Relaxed point defects in MgSnSe2 (Pnma)

Each is one defect in a periodic cell, named by the atoms that it adds and removes. Nearby atoms may have rearranged, and its site needn't be the most stable one. Unless it was free, the lattice is the bulk crystal's, which may come from another functional.

Sb in place of one Se atom (Mg16SbSe31Sn16, charge -1), loosely relaxed in r2SCAN+rVV10:
64
Lattice="6.374 -8.3886 0 6.374 8.3886 0 0 0 16.118" pbc="T T T"
Sn 1.186 1.065 0.836
Sn 7.654 -3.171 0.916
Sn 7.647 5.299 0.92
Sn 7.631 1.062 0.967
Sb 3.956 1.05 1.342
Se 3.902 -3.159 1.477
Se 10.281 -3.125 1.477
Se 10.228 1.052 1.519
Se 7.067 -5.244 2.713
Se 7.067 7.366 2.717
Mg 4.481 -5.243 2.804
Se 7.191 -1.089 2.755
Mg 10.855 -1.04 2.806
Se 7.191 3.204 2.756
Mg 4.608 -1.142 2.863
Mg 4.607 3.244 2.861
Mg 7.701 -5.239 5.191
Mg 1.328 -1.05 5.193
Se 3.929 -1.072 5.339
Mg 7.728 -1.059 5.255
Se 10.319 -1.048 5.331
Se 3.928 3.177 5.338
Mg 7.73 3.157 5.255
Se 10.32 3.153 5.33
Se 7.1 -7.339 6.533
Se 7.076 1.049 6.547
Se 7.082 -3.159 6.564
Se 7.082 5.256 6.563
Sn 4.454 -3.148 7.137
Sn 4.457 1.056 7.119
Sn 10.854 1.055 7.124
Sn 4.453 5.256 7.136
Sn 8.31 -5.252 8.992
Sn 1.933 -1.054 8.992
Sn 8.284 -1.052 9
Sn 8.286 3.134 8.999
Se 5.675 -5.259 9.514
Se 5.673 7.355 9.515
Se 5.66 -1.046 9.564
Se 5.661 3.141 9.564
Se 2.45 -3.161 10.775
Se 8.824 -3.142 10.776
Se 2.45 1.043 10.799
Se 8.809 1.043 10.805
Mg 5.055 -3.178 10.876
Mg 5.045 1.048 10.92
Mg 11.409 1.048 10.862
Mg 5.055 5.272 10.876
Se 5.626 -7.342 13.338
Se 5.62 -3.155 13.338
Mg 8.189 -3.124 13.283
Mg 8.2 1.05 13.322
Mg 1.843 1.051 13.309
Se 5.621 5.246 13.339
Mg 8.192 5.221 13.283
Se 5.614 1.045 13.416
Se 2.463 -1.069 14.582
Se 8.863 -1.044 14.615
Se 8.862 3.143 14.616
Se 2.464 3.17 14.585
Sn 5.139 -5.219 15.116
Sn 11.514 -1.081 15.116
Sn 5.045 -0.933 15.343
Sn 5.048 3.021 15.342

Sb in place of one Se atom (Mg16SbSe31Sn16, charge +1), loosely relaxed in r2SCAN+rVV10:
64
Lattice="6.374 -8.3886 0 6.374 8.3886 0 0 0 16.118" pbc="T T T"
Sn 7.099 -2.825 0.792
Sn 7.697 1.099 0.816
Sn 7.695 5.478 0.817
Sn 1.314 1.283 0.874
Se 3.958 0.966 1.38
Se 3.972 -3.138 1.469
Se 10.308 0.997 1.478
Se 9.859 -3.467 1.837
Se 7.09 -0.863 2.73
Se 7.261 3.24 2.73
Se 7.047 7.411 2.679
Sb 7.652 -4.809 2.759
Mg 10.808 -1.154 2.841
Mg 9.956 3.123 2.808
Mg 4.502 -1.042 2.858
Mg 4.68 2.893 2.903
Mg 1.315 -1.063 5.168
Mg 7.728 -1.103 5.235
Se 3.918 -1.056 5.329
Se 10.32 -1.095 5.344
Mg 7.712 3.119 5.342
Se 10.363 3.129 5.3
Se 4.108 3.068 5.411
Mg 7.894 -5.221 5.552
Se 7.09 -7.399 6.565
Se 7.132 0.977 6.589
Se 7.139 5.266 6.583
Se 7.085 -3.099 6.68
Sn 4.432 -3.146 7.122
Sn 10.836 1.025 7.117
Sn 4.516 0.99 7.212
Sn 4.535 5.234 7.194
Sn 1.93 -1.069 8.945
Sn 8.291 -1.124 8.967
Sn 8.337 3.095 8.995
Sn 8.333 -5.284 9.075
Se 5.698 3.116 9.524
Se 5.681 7.307 9.524
Se 5.699 -5.285 9.562
Se 5.687 -1.076 9.588
Se 2.452 -3.182 10.753
Se 8.839 -3.19 10.824
Se 2.467 1.005 10.815
Se 8.815 1.012 10.781
Mg 11.398 1.005 10.839
Mg 5.057 5.21 10.843
Mg 5.043 -3.191 10.856
Mg 5.059 1.038 10.866
Mg 8.243 5.201 13.231
Mg 8.208 -3.141 13.31
Mg 1.855 1.071 13.295
Mg 8.248 1.064 13.264
Se 5.644 5.231 13.335
Se 5.631 -7.364 13.361
Se 5.62 -3.137 13.353
Se 5.636 1.141 13.384
Se 2.451 -1.079 14.565
Se 8.875 -1.023 14.598
Se 8.868 3.144 14.623
Se 2.454 3.149 14.661
Sn 5.121 -5.245 15.137
Sn 11.507 -1.057 15.088
Sn 5.064 -0.97 15.097
Sn 5.078 3.189 15.191

Sb in place of one Se atom (Mg16SbSe31Sn16, charge +3), loosely relaxed in r2SCAN+rVV10:
64
Lattice="6.374 -8.3886 0 6.374 8.3886 0 0 0 16.118" pbc="T T T"
Sn 7.22 -6.514 0.654
Sn 7.739 -2.654 0.86
Sn 7.633 1.379 0.895
Sn 7.665 5.616 0.858
Se 3.903 -3.039 1.301
Se 10.296 1.25 1.338
Se 10.388 -2.832 1.439
Sb 3.091 0.753 2.301
Se 6.894 -4.722 2.645
Mg 4.309 -5.069 2.763
Se 7.29 -0.744 2.787
Mg 10.828 -0.717 2.839
Se 7.233 3.426 2.775
Se 0.939 -0.73 2.85
Mg 4.847 -1.404 3.001
Mg 4.774 3.93 3.161
Se 3.535 2.182 4.5
Mg 7.382 -5.46 5.076
Mg 7.851 2.941 5.236
Mg 7.888 -1.261 5.285
Se 10.483 -1.312 5.302
Se 10.444 2.916 5.296
Se 4 -1.452 5.407
Mg 1.396 -1.219 5.377
Se 7.154 0.865 6.516
Se 7.207 -3.381 6.557
Se 0.743 0.908 6.643
Se 7.126 5.011 6.563
Sn 4.556 0.678 7.036
Sn 10.862 0.801 7.105
Sn 4.58 -3.473 7.216
Sn 4.67 5.194 7.541
Sn 8.31 -5.455 8.924
Sn 2.022 -1.282 9.022
Sn 8.321 -1.225 8.999
Sn 8.335 2.971 8.986
Se 5.655 -1.116 9.424
Se 5.699 7.078 9.53
Se 5.704 -5.376 9.558
Se 5.693 3.072 9.561
Se 8.788 -3.305 10.817
Mg 5.086 -3.227 10.821
Se 2.412 0.841 10.785
Mg 5 0.947 10.822
Se 8.811 0.873 10.773
Mg 11.396 0.899 10.813
Se 8.861 5.081 10.824
Mg 5.007 5.06 11.017
Mg 8.212 1.182 13.243
Se 5.589 -7.137 13.307
Mg 8.243 -3.012 13.314
Se 5.631 -2.881 13.348
Mg 1.811 1.158 13.268
Se 5.607 1.236 13.312
Mg 8.228 5.431 13.287
Se 5.619 5.367 13.478
Se 8.859 -0.886 14.617
Se 8.766 3.298 14.612
Se 8.816 -5.152 14.716
Se 2.45 -0.882 14.711
Sn 5.005 -4.969 15.07
Sn 5.112 -0.827 15.106
Sn 11.492 -0.765 15.18
Sn 5.119 3.287 15.176

Sb in place of one Se atom (Mg16SbSe31Sn16, charge +2, atomic moments summing to 0.6 μB), loosely relaxed in r2SCAN+rVV10:
64
Lattice="6.374 -8.3886 0 6.374 8.3886 0 0 0 16.118" pbc="T T T"
Sn 1.399 1.502 0.73
Sn 6.791 -2.462 0.797
Sn 7.735 1.251 0.84
Sn 7.718 5.575 0.884
Se 3.998 1.026 1.317
Se 10.345 1.026 1.474
Se 4.033 -3.108 1.553
Se 10.135 -3.387 1.735
Sb 7.884 -4.515 2.527
Se 0.801 -0.845 2.693
Mg 10.95 -1.104 2.849
Se 6.985 -0.68 2.774
Se 7.36 3.318 2.765
Mg 4.351 -0.937 2.916
Mg 4.803 2.934 2.878
Mg 10.045 3.118 2.864
Mg 1.293 -1.104 5.214
Mg 7.719 -1.121 5.244
Se 4.055 -5.294 5.346
Se 10.308 -1.132 5.318
Se 3.962 3.006 5.305
Mg 7.743 -5.231 5.428
Se 3.891 -1.107 5.392
Mg 7.803 3.093 5.382
Se 7.071 -7.4 6.553
Se 7.087 0.969 6.564
Se 7.085 5.207 6.579
Se 7.083 -3.135 6.66
Sn 10.829 0.951 7.15
Sn 4.467 5.149 7.121
Sn 4.455 -3.179 7.195
Sn 4.467 0.981 7.176
Sn 1.9 -1.147 8.947
Sn 8.3 -5.33 9.042
Sn 8.295 -1.143 8.988
Sn 8.311 3.039 9.036
Se 5.671 -1.107 9.55
Se 5.653 7.269 9.513
Se 5.674 -5.321 9.58
Se 5.679 3.083 9.56
Se 2.448 -3.223 10.772
Se 8.802 -3.22 10.822
Se 2.431 0.946 10.796
Se 8.814 0.95 10.831
Mg 5.02 0.985 10.844
Mg 5.017 5.184 10.837
Mg 5.043 -3.205 10.851
Mg 11.399 0.958 10.853
Mg 8.224 5.161 13.237
Mg 8.208 -3.163 13.31
Mg 1.802 1.032 13.252
Mg 8.317 0.964 13.33
Se 5.626 5.239 13.347
Se 5.615 -3.14 13.361
Se 11.949 0.963 13.415
Se 5.688 1.083 13.37
Se 2.446 -1.094 14.572
Se 2.496 3.095 14.601
Se 8.862 3.109 14.646
Se 8.832 -1.133 14.768
Sn 5.032 -0.968 14.985
Sn 5.109 -5.287 15.169
Sn 11.498 -1.127 15.177
Sn 5.122 3.176 15.182

Sb in place of one Se atom (Mg32SbSe63Sn32, atomic moments summing to 0.6 μB), relaxed in r2SCAN+rVV10:
128
Lattice="12.748 -8.3886 0 12.748 8.3886 0 0 0 16.118" pbc="T T T"
Sn 14.009 -7.36 0.842
Sn 7.606 -3.135 0.941
Sn 20.353 1.016 0.933
Sn 14.026 1.101 0.946
Sn 14.014 5.272 0.949
Sn 20.388 -3.175 0.98
Sn 7.626 1.043 0.982
Sn 14.206 -3.114 1.12
Se 10.249 -3.159 1.443
Se 3.938 1.008 1.381
Se 22.988 1.024 1.437
Se 16.803 -3.102 1.473
Se 10.282 1.037 1.491
Se 16.67 1.057 1.479
Se 10.286 5.222 1.492
Se 16.661 5.24 1.472
Se 13.514 -1.013 2.742
Se 13.507 7.369 2.727
Mg 10.682 -5.266 2.826
Sb 13.492 -5.286 2.775
Mg 17.177 -5.296 2.792
Se 7.127 -1.061 2.762
Mg 10.904 -1.083 2.777
Se 19.909 -1.053 2.767
Mg 4.534 -1.044 2.782
Mg 17.332 -0.997 2.839
Mg 23.661 -1.048 2.783
Se 7.069 3.125 2.767
Mg 10.922 3.129 2.809
Se 19.905 3.134 2.753
Se 13.514 3.159 2.754
Mg 17.307 3.153 2.795
Mg 14.093 7.354 5.226
Se 16.763 -5.25 5.346
Mg 7.73 -1.056 5.254
Se 10.325 -1.067 5.287
Mg 14.098 -1.055 5.255
Se 16.688 -1.067 5.314
Se 3.94 -1.039 5.286
Mg 20.49 -1.047 5.263
Se 23.081 -1.041 5.294
Mg 7.703 3.136 5.254
Se 10.303 3.139 5.3
Mg 14.112 3.148 5.252
Se 16.707 3.138 5.299
Mg 20.416 3.142 5.279
Se 10.256 -5.241 5.359
Mg 14.193 -5.172 5.473
Se 13.462 -7.348 6.588
Se 7.079 -3.136 6.59
Se 19.877 -3.144 6.592
Se 7.115 1.033 6.592
Se 13.467 1.047 6.559
Se 19.828 1.033 6.593
Se 13.479 5.252 6.559
Se 13.451 -3.076 6.677
Sn 10.781 -3.136 7.123
Sn 17.243 -3.147 7.135
Sn 4.472 1.022 7.12
Sn 10.82 1.038 7.084
Sn 17.181 1.036 7.107
Sn 23.559 1.04 7.113
Sn 10.832 5.24 7.086
Sn 17.179 5.247 7.088
Sn 8.287 -5.239 9.013
Sn 1.911 -1.033 9.008
Sn 8.296 -1.041 9.026
Sn 14.648 -1.045 9.012
Sn 21.043 -1.042 9.017
Sn 8.3 3.147 9.023
Sn 14.666 3.14 9.016
Sn 14.673 -5.243 9.07
Se 12.019 -5.243 9.543
Se 18.392 -1.051 9.534
Se 5.646 -1.049 9.542
Se 5.646 3.146 9.536
Se 12.013 3.141 9.515
Se 18.383 3.141 9.512
Se 12.016 7.333 9.533
Se 12.009 -1.042 9.555
Mg 5.014 -3.157 10.846
Se 8.798 -3.149 10.81
Se 15.172 -3.136 10.828
Se 2.418 1.048 10.838
Se 8.797 1.053 10.824
Se 15.158 1.053 10.826
Mg 17.75 1.052 10.845
Se 21.538 1.054 10.81
Se 8.796 5.243 10.812
Se 15.167 5.236 10.787
Mg 11.384 -7.346 10.854
Mg 11.392 -3.147 10.872
Mg 17.769 -3.145 10.864
Mg 5.014 1.049 10.862
Mg 11.392 1.059 10.867
Mg 11.391 5.232 10.851
Se 11.975 -7.351 13.348
Se 5.623 -3.184 13.332
Mg 8.211 -3.168 13.31
Mg 14.561 -3.158 13.325
Mg 8.21 1.039 13.328
Mg 14.572 1.021 13.331
Se 18.343 1.036 13.34
Mg 20.94 1.032 13.308
Mg 8.209 5.232 13.316
Se 11.978 5.221 13.347
Mg 14.57 5.185 13.283
Se 11.971 -3.166 13.372
Se 18.362 -3.155 13.356
Mg 1.819 1.035 13.353
Se 5.615 1.04 13.355
Se 11.978 1.039 13.366
Se 8.811 -5.265 14.643
Se 2.489 -1.116 14.562
Se 8.827 -1.069 14.638
Se 21.574 -1.059 14.633
Se 8.83 3.138 14.649
Se 15.204 3.117 14.647
Se 15.206 -5.235 14.658
Se 15.199 -1.081 14.675
Sn 5.106 -1.077 15.142
Sn 17.875 -1.058 15.146
Sn 5.122 3.117 15.143
Sn 17.864 3.135 15.134
Sn 11.487 7.341 15.14
Sn 11.455 -5.278 15.187
Sn 11.473 -1.064 15.153
Sn 11.478 3.143 15.157
